Relaxed structures: Pd(111) on ZnAl2O4(001) (spinel structure)

The metal film is strained to fit the substrate, and the learned potential PET-MAD placed it. DFT then relaxed the substrate's upper half and the film's two nearest planes, with the rest of the film rigid.

The substrate's slab alone (32 Al, 64 O and 16 Zn atoms), relaxed in r2SCAN+rVV10:
112
Lattice="5.7007 5.7007 0 -11.4013 11.4013 0 0 0 26.6549" pbc="T T F"
O 0.001 2.979 5.5
O -5.7 8.68 5.5
O -0.003 11.272 5.501
O -5.703 16.973 5.501
O 0.003 5.433 5.569
O -0.006 8.817 5.57
O -5.698 11.134 5.569
O -5.707 14.518 5.57
Zn -1.383 1.423 5.756
Zn 1.392 1.43 5.75
O -2.764 3.028 5.759
O 2.761 3.028 5.777
Al -1.383 4.301 5.815
Al 1.389 4.306 5.831
O -2.939 5.522 5.758
O 2.937 5.52 5.778
Zn -7.084 7.123 5.756
Zn -4.309 7.131 5.75
O -8.465 8.729 5.759
O -2.939 8.729 5.777
Al -1.391 9.946 5.832
Al 1.381 9.949 5.815
Al -7.084 10.002 5.815
Al -4.312 10.007 5.831
O -8.64 11.222 5.758
O -2.764 11.221 5.778
Al -7.091 15.646 5.832
Al -4.32 15.65 5.815
Zn 0 7.126 6.504
Zn -5.701 12.826 6.504
O -4.108 4.261 7.643
O -1.594 4.288 7.643
O -9.809 9.962 7.643
O -7.295 9.989 7.643
O 1.598 4.288 7.665
O 4.101 4.26 7.666
O -4.103 9.989 7.665
O -1.6 9.961 7.666
Al -2.83 5.699 7.75
Al 2.831 5.701 7.784
O -4.069 7.121 7.783
O -1.552 7.122 7.805
O 1.55 7.128 7.806
O 4.068 7.128 7.785
Al -2.833 8.549 7.783
Al 2.829 8.551 7.751
Al -8.531 11.4 7.75
Al -2.869 11.402 7.784
O -9.77 12.822 7.783
O -7.253 12.823 7.805
O -4.15 12.828 7.806
O -1.633 12.829 7.785
Al -8.533 14.25 7.783
Al -2.872 14.252 7.751
Zn 0 4.276 8.729
Zn -5.701 9.976 8.729
Zn 0 9.976 8.729
Zn -5.701 15.677 8.729
Al -1.426 1.445 9.673
O -2.847 5.826 9.652
O 2.849 5.907 9.673
Al -7.126 7.145 9.673
Al -4.274 7.106 9.673
Al -1.424 7.105 9.706
Al 1.424 7.147 9.706
O -2.848 8.344 9.673
O 2.847 8.425 9.652
O -8.548 11.527 9.652
O -2.852 11.608 9.673
Al -9.975 12.807 9.673
Al -7.125 12.806 9.706
Al -4.277 12.847 9.706
O -8.548 14.045 9.673
O -2.853 14.126 9.652
O 0.013 0.173 9.793
O -0.013 2.676 9.792
O -5.687 5.874 9.793
O -0.013 5.868 9.816
O -5.714 8.377 9.792
O 0.013 8.382 9.815
O -5.714 11.569 9.816
O -5.688 14.083 9.815
Zn -2.85 4.275 10.951
Zn -8.55 9.976 10.951
Al -0.029 2.886 11.626
Al -0.023 5.657 11.644
Al -5.73 8.587 11.626
Al 0.026 8.595 11.643
Al -5.724 11.358 11.644
Al 0.031 11.367 11.627
Al -5.675 14.296 11.643
Al -5.67 17.068 11.627
O -1.246 1.341 11.679
O 1.247 1.512 11.68
Zn 2.848 2.89 11.702
Zn 2.857 5.665 11.703
O -6.946 7.041 11.679
O 1.248 7.037 11.697
O -4.454 7.212 11.68
O -1.247 7.217 11.698
Zn -2.853 8.59 11.702
Zn -2.843 11.365 11.703
O -4.453 12.738 11.697
O -6.948 12.917 11.698
O -1.157 4.273 11.886
O -6.858 9.974 11.886
O 1.159 9.98 11.886
O -4.542 15.681 11.886
O 1.298 4.273 11.957
O -4.403 9.974 11.957
O -1.297 9.983 11.956
O -6.997 15.683 11.956

The strained film alone (84 Pd atoms), relaxed in r2SCAN+rVV10:
84
Lattice="5.7007 5.7007 0 -11.4013 11.4013 0 0 0 26.6549" pbc="T T F"
Pd -0.251 0.39 14.008
Pd 1.649 2.29 14.008
Pd -1.066 2.833 14.008
Pd 3.549 4.19 14.008
Pd 0.835 4.733 14.008
Pd -1.88 5.276 14.008
Pd -4.595 5.819 14.008
Pd 2.735 6.633 14.008
Pd 0.02 7.176 14.008
Pd -2.694 7.719 14.008
Pd -5.409 8.262 14.008
Pd -8.124 8.805 14.008
Pd 1.92 9.076 14.008
Pd -0.794 9.619 14.008
Pd -3.509 10.162 14.008
Pd -6.223 10.705 14.008
Pd -8.938 11.248 14.008
Pd -1.609 12.062 14.008
Pd -4.323 12.605 14.008
Pd -7.038 13.148 14.008
Pd -5.138 15.048 14.008
Pd 0.21 1.941 16.337
Pd 2.11 3.841 16.337
Pd -0.604 4.384 16.337
Pd -3.319 4.927 16.337
Pd 4.011 5.741 16.337
Pd 1.296 6.284 16.337
Pd -1.419 6.827 16.337
Pd -4.133 7.37 16.337
Pd -6.848 7.913 16.337
Pd 3.196 8.184 16.337
Pd 0.482 8.727 16.337
Pd -2.233 9.27 16.337
Pd -4.947 9.813 16.337
Pd -7.662 10.356 16.337
Pd -10.377 10.899 16.337
Pd -0.333 11.17 16.337
Pd -3.047 11.713 16.337
Pd -5.762 12.256 16.337
Pd -8.476 12.799 16.337
Pd -3.862 14.156 16.337
Pd -6.576 14.699 16.337
Pd -1.256 1.578 18.643
Pd 0.645 3.479 18.643
Pd -2.07 4.022 18.643
Pd 2.545 5.379 18.643
Pd -0.17 5.922 18.643
Pd -2.884 6.465 18.643
Pd -5.599 7.008 18.643
Pd 1.73 7.822 18.643
Pd -0.984 8.365 18.643
Pd -3.699 8.908 18.643
Pd -6.413 9.451 18.643
Pd -9.128 9.994 18.643
Pd 0.916 10.265 18.643
Pd -1.798 10.808 18.643
Pd -4.513 11.351 18.643
Pd -7.228 11.894 18.643
Pd -9.942 12.437 18.643
Pd -2.613 13.251 18.643
Pd -5.327 13.794 18.643
Pd -8.042 14.337 18.643
Pd -6.142 16.237 18.643
Pd -0.079 0.583 20.89
Pd 1.821 2.483 20.89
Pd -0.894 3.026 20.89
Pd 3.721 4.383 20.89
Pd 1.007 4.926 20.89
Pd -1.708 5.469 20.89
Pd -4.423 6.012 20.89
Pd 2.907 6.827 20.89
Pd 0.192 7.37 20.89
Pd -2.522 7.912 20.89
Pd -5.237 8.455 20.89
Pd -7.952 8.998 20.89
Pd 2.092 9.27 20.89
Pd -0.622 9.813 20.89
Pd -3.337 10.356 20.89
Pd -6.051 10.899 20.89
Pd -8.766 11.441 20.89
Pd -1.437 12.256 20.89
Pd -4.151 12.799 20.89
Pd -6.866 13.342 20.89
Pd -4.966 15.242 20.89
